Relaxed structures: Fm-3m CaS(100) on P63/mmc SrIn2P2(10-12)

5 cells of CaS(100) on 1 of SrIn2P2(10-12), with [011] along [1-210]; the film is strained by +2.2% and −4.2% in the plane and +0.5% along its normal. The learned potential PET-MAD placed the film on the substrate, for up to three pairs of terminations. DFT then relaxed up to 6 Å on each side of the interface, with the rest of the substrate held and the rest of the film rigid, and the same atoms of each slab alone.

The interface (35 Ca, 28 In, 28 P, 35 S and 14 Sr atoms), relaxed in r2SCAN+rVV10:
140
Lattice="4.1076 0 0 0 19.2436 0 0 0 56" pbc="T T F"
P 0.005 3.063 6.919
In 4.104 7.535 8.353
P 2.05 9.117 8.474
Sr 2.057 1.756 8.63
In 4.107 4.764 8.71
Sr 4.104 11.333 8.822
In 0.009 17.607 9.046
P 2.05 13.477 9.195
In 4.103 14.865 9.869
P 2.054 4.395 10.345
P 0.002 0.362 10.674
In 2.054 8.914 11.148
P 4.106 10.41 11.785
Sr 0.001 3.042 12.119
In 2.053 6.302 12.098
Sr 2.051 12.668 12.153
In 2.056 18.985 12.191
P 4.106 14.926 12.542
In 2.054 16.407 13.224
P 0 5.731 13.643
P 2.054 1.676 13.981
In 0 10.244 14.4
P 2.054 11.736 15.082
In 0 7.662 15.428
In 0 1.06 15.502
Sr 2.054 4.361 15.465
Sr 0 13.983 15.465
P 2.054 16.23 15.847
In 0 17.722 16.529
P 2.054 7.046 16.949
P 0 2.991 17.286
In 2.054 11.559 17.705
P 0 13.052 18.388
In 2.054 8.977 18.733
In 2.054 2.376 18.807
Sr 0 5.676 18.77
Sr 2.054 15.298 18.77
P 0 17.545 19.152
In 2.054 19.037 19.834
P 0 8.361 20.254
P 2.054 4.306 20.591
In 0 12.874 21.011
P 2.054 14.367 21.693
In 0 10.292 22.038
In 0 3.691 22.112
Sr 2.054 6.992 22.075
Sr 0 16.613 22.075
P 2.054 18.86 22.457
In 0 1.109 23.14
P 2.054 9.677 23.559
P 0 5.622 23.896
In 2.054 14.189 24.316
P 4.088 15.65 25.024
Sr 0.02 8.38 25.335
In 2.228 11.62 25.338
In 2.052 4.994 25.375
Sr 2.003 17.828 25.472
P 4.041 0.889 25.771
In 1.976 2.364 26.352
P 0.194 11.013 26.871
P 2.034 7.012 27.12
In 3.927 15.472 27.765
In 4.071 6.191 28.432
P 1.903 16.962 28.487
In 0.822 12.967 28.643
Sr 2.395 9.823 28.739
Sr 3.955 19.082 28.792
P 1.89 2.12 29.012
In 3.931 3.599 29.323
P 0.508 7.91 30.244
Ca 1.784 17.007 31.67
S 3.845 19.05 31.832
Ca 1.784 1.703 31.943
Ca 1.685 5.672 31.936
Ca 1.742 13.279 31.882
S 3.815 15.15 31.947
S 3.797 3.739 31.991
S 3.725 11.301 31.971
S 3.71 7.561 32.182
Ca 1.68 9.533 32.259
Ca 3.804 15.235 34.748
Ca 3.815 19.021 34.745
S 1.761 1.754 34.784
Ca 3.812 3.658 34.839
S 1.762 5.611 34.792
Ca 3.785 11.43 34.844
S 1.738 13.288 34.807
S 1.758 17.151 34.759
S 1.742 9.44 34.931
Ca 3.817 7.522 34.95
Ca 1.752 1.751 37.671
S 3.806 3.675 37.671
Ca 1.752 5.6 37.671
S 3.806 7.524 37.671
Ca 1.752 9.448 37.671
S 3.806 11.373 37.671
Ca 1.752 13.297 37.671
S 3.806 15.221 37.671
Ca 1.752 17.146 37.671
S 3.806 19.07 37.671
S 1.752 1.751 40.528
Ca 3.806 3.675 40.528
S 1.752 5.6 40.528
Ca 3.806 7.524 40.528
S 1.752 9.448 40.528
Ca 3.806 11.373 40.528
S 1.752 13.297 40.528
Ca 3.806 15.221 40.528
S 1.752 17.146 40.528
Ca 3.806 19.07 40.528
Ca 1.752 1.751 43.385
S 3.806 3.675 43.385
Ca 1.752 5.6 43.385
S 3.806 7.524 43.385
Ca 1.752 9.448 43.385
S 3.806 11.373 43.385
Ca 1.752 13.297 43.385
S 3.806 15.221 43.385
Ca 1.752 17.146 43.385
S 3.806 19.07 43.385
S 1.751 1.751 46.213
Ca 3.806 3.675 46.249
S 1.751 5.6 46.213
Ca 3.806 7.524 46.249
S 1.751 9.448 46.213
Ca 3.806 11.373 46.249
S 1.751 13.297 46.213
Ca 3.806 15.221 46.249
S 1.751 17.146 46.213
Ca 3.806 19.07 46.249
Ca 1.754 1.749 49.014
Ca 1.754 5.598 49.014
Ca 1.754 9.447 49.014
Ca 1.754 13.295 49.014
Ca 1.754 17.144 49.014
S 3.808 3.674 49.097
S 3.808 7.523 49.097
S 3.808 11.372 49.097
S 3.808 15.221 49.097
S 3.808 19.069 49.097

The strained slab of Fm-3m CaS(100) alone (35 Ca and 35 S atoms), relaxed in r2SCAN+rVV10:
70
Lattice="4.1076 0 0 0 19.2436 0 0 0 30.24" pbc="T T F"
S 3.786 3.687 6.548
S 3.786 7.536 6.548
S 3.786 11.384 6.548
S 3.786 15.233 6.548
S 3.786 19.082 6.548
Ca 1.732 1.762 6.643
Ca 1.732 5.611 6.643
Ca 1.732 9.46 6.643
Ca 1.732 13.309 6.643
Ca 1.732 17.157 6.643
S 1.732 1.763 9.428
Ca 3.785 3.687 9.406
S 1.732 5.612 9.428
Ca 3.785 7.536 9.406
S 1.732 9.46 9.428
Ca 3.785 11.385 9.406
S 1.732 13.309 9.428
Ca 3.785 15.233 9.406
S 1.732 17.158 9.428
Ca 3.785 19.082 9.406
Ca 1.732 1.764 12.263
S 3.785 3.688 12.263
Ca 1.732 5.612 12.263
S 3.785 7.537 12.263
Ca 1.732 9.461 12.263
S 3.785 11.385 12.263
Ca 1.732 13.31 12.263
S 3.785 15.234 12.263
Ca 1.732 17.159 12.263
S 3.785 19.083 12.263
S 1.732 1.764 15.12
Ca 3.785 3.688 15.12
S 1.732 5.612 15.12
Ca 3.785 7.537 15.12
S 1.732 9.461 15.12
Ca 3.785 11.385 15.12
S 1.732 13.31 15.12
Ca 3.785 15.234 15.12
S 1.732 17.159 15.12
Ca 3.785 19.083 15.12
Ca 1.732 1.764 17.977
S 3.785 3.688 17.977
Ca 1.732 5.612 17.977
S 3.785 7.537 17.977
Ca 1.732 9.461 17.977
S 3.785 11.385 17.977
Ca 1.732 13.31 17.977
S 3.785 15.234 17.977
Ca 1.732 17.159 17.977
S 3.785 19.083 17.977
S 1.731 1.764 20.805
Ca 3.786 3.688 20.841
S 1.731 5.613 20.805
Ca 3.786 7.537 20.841
S 1.731 9.461 20.805
Ca 3.786 11.385 20.841
S 1.731 13.31 20.805
Ca 3.786 15.234 20.841
S 1.731 17.159 20.805
Ca 3.786 19.083 20.841
Ca 1.733 1.762 23.606
Ca 1.733 5.611 23.606
Ca 1.733 9.46 23.606
Ca 1.733 13.308 23.606
Ca 1.733 17.157 23.606
S 3.787 3.687 23.689
S 3.787 7.536 23.689
S 3.787 11.385 23.689
S 3.787 15.233 23.689
S 3.787 19.082 23.689

The interface (35 Ca, 28 In, 28 P, 35 S and 14 Sr atoms), relaxed in r2SCAN+rVV10:
140
Lattice="4.1076 0 0 0 19.2436 0 0 0 56" pbc="T T F"
P 2.059 18.172 7.041
In 4.101 7.375 8.003
P 2.049 9.015 8.133
In 0.004 4.461 8.242
Sr 2.053 1.555 8.402
Sr 4.104 11.332 8.447
In 0.004 17.609 8.365
P 2.051 13.461 8.852
In 4.105 14.958 9.412
P 2.054 4.389 9.989
P 0.001 0.302 10.318
In 2.054 8.905 10.793
P 4.107 10.394 11.431
Sr 0 3.009 11.749
In 2.053 6.285 11.722
Sr 2.052 12.715 11.764
In 2.055 18.977 11.798
P 4.107 14.941 12.17
In 2.054 16.407 12.858
P 0 5.731 13.278
P 2.054 1.676 13.615
In 0 10.244 14.034
P 2.054 11.736 14.717
In 0 1.06 15.136
Sr 2.054 4.361 15.099
In 0 7.662 15.062
Sr 0 13.983 15.099
P 2.054 16.23 15.481
In 0 17.722 16.163
P 2.054 7.046 16.583
P 0 2.991 16.92
In 2.054 11.559 17.34
P 0 13.052 18.022
In 2.054 2.376 18.441
Sr 0 5.676 18.404
In 2.054 8.977 18.367
Sr 2.054 15.298 18.404
P 0 17.545 18.786
In 2.054 19.037 19.469
P 0 8.361 19.888
P 2.054 4.306 20.225
In 0 12.874 20.645
P 2.054 14.367 21.327
In 0 3.691 21.747
Sr 2.054 6.992 21.709
In 0 10.292 21.672
Sr 0 16.613 21.709
P 2.054 18.86 22.092
In 0 1.109 22.774
P 2.054 9.677 23.193
P 0 5.622 23.531
In 2.054 14.189 23.95
P 4.107 15.665 24.68
Sr 4.107 8.372 24.925
In 2.053 11.621 24.926
In 2.054 4.979 25.027
Sr 2.052 17.836 25.148
P 4.106 0.923 25.457
In 2.051 2.386 26.045
P 4.106 10.987 26.383
P 2.052 7.013 26.833
In 4.104 15.579 27.466
Sr 2.054 9.756 28.121
P 2.05 17.092 28.176
In 4.105 6.406 28.265
In 4.102 12.904 28.29
Sr 4.103 19.204 28.526
P 2.049 2.323 28.747
In 4.103 3.79 29.107
P 2.048 12.175 29.571
S 4.101 7.979 30.586
S 4.1 0.212 31.627
Ca 2.046 6.12 31.565
Ca 2.046 17.394 31.574
Ca 2.046 2.081 31.725
S 4.1 4.165 31.747
Ca 2.045 10.188 31.715
S 4.099 15.612 31.85
Ca 2.045 13.709 31.883
S 4.099 11.772 32.195
S 2.045 6.097 34.44
Ca 4.099 0.218 34.567
S 2.045 2.219 34.588
Ca 4.099 4.111 34.605
Ca 4.099 15.667 34.624
S 2.045 17.617 34.611
Ca 4.099 8.011 34.747
S 2.045 9.802 34.653
Ca 4.099 11.85 34.772
S 2.045 13.756 34.762
S 4.099 0.275 37.498
Ca 2.045 2.199 37.498
S 4.099 4.123 37.498
Ca 2.045 6.048 37.498
S 4.099 7.972 37.498
Ca 2.045 9.896 37.498
S 4.099 11.821 37.498
Ca 2.045 13.745 37.498
S 4.099 15.669 37.498
Ca 2.045 17.594 37.498
Ca 4.099 0.275 40.355
S 2.045 2.199 40.355
Ca 4.099 4.123 40.355
S 2.045 6.048 40.355
Ca 4.099 7.972 40.355
S 2.045 9.896 40.355
Ca 4.099 11.821 40.355
S 2.045 13.745 40.355
Ca 4.099 15.669 40.355
S 2.045 17.594 40.355
S 4.099 0.275 43.212
Ca 2.045 2.199 43.212
S 4.099 4.123 43.212
Ca 2.045 6.048 43.212
S 4.099 7.972 43.212
Ca 2.045 9.896 43.212
S 4.099 11.821 43.212
Ca 2.045 13.745 43.212
S 4.099 15.669 43.212
Ca 2.045 17.594 43.212
S 2.044 2.199 46.04
S 2.044 6.048 46.04
S 2.044 9.897 46.04
S 2.044 13.745 46.04
S 2.044 17.594 46.04
Ca 4.099 0.274 46.076
Ca 4.099 4.123 46.076
Ca 4.099 7.972 46.076
Ca 4.099 11.821 46.076
Ca 4.099 15.669 46.076
Ca 2.047 2.197 48.842
Ca 2.047 6.046 48.842
Ca 2.047 9.895 48.842
Ca 2.047 13.743 48.842
Ca 2.047 17.592 48.842
S 4.101 0.274 48.925
S 4.101 4.122 48.925
S 4.101 7.971 48.925
S 4.101 11.82 48.925
S 4.101 15.669 48.925
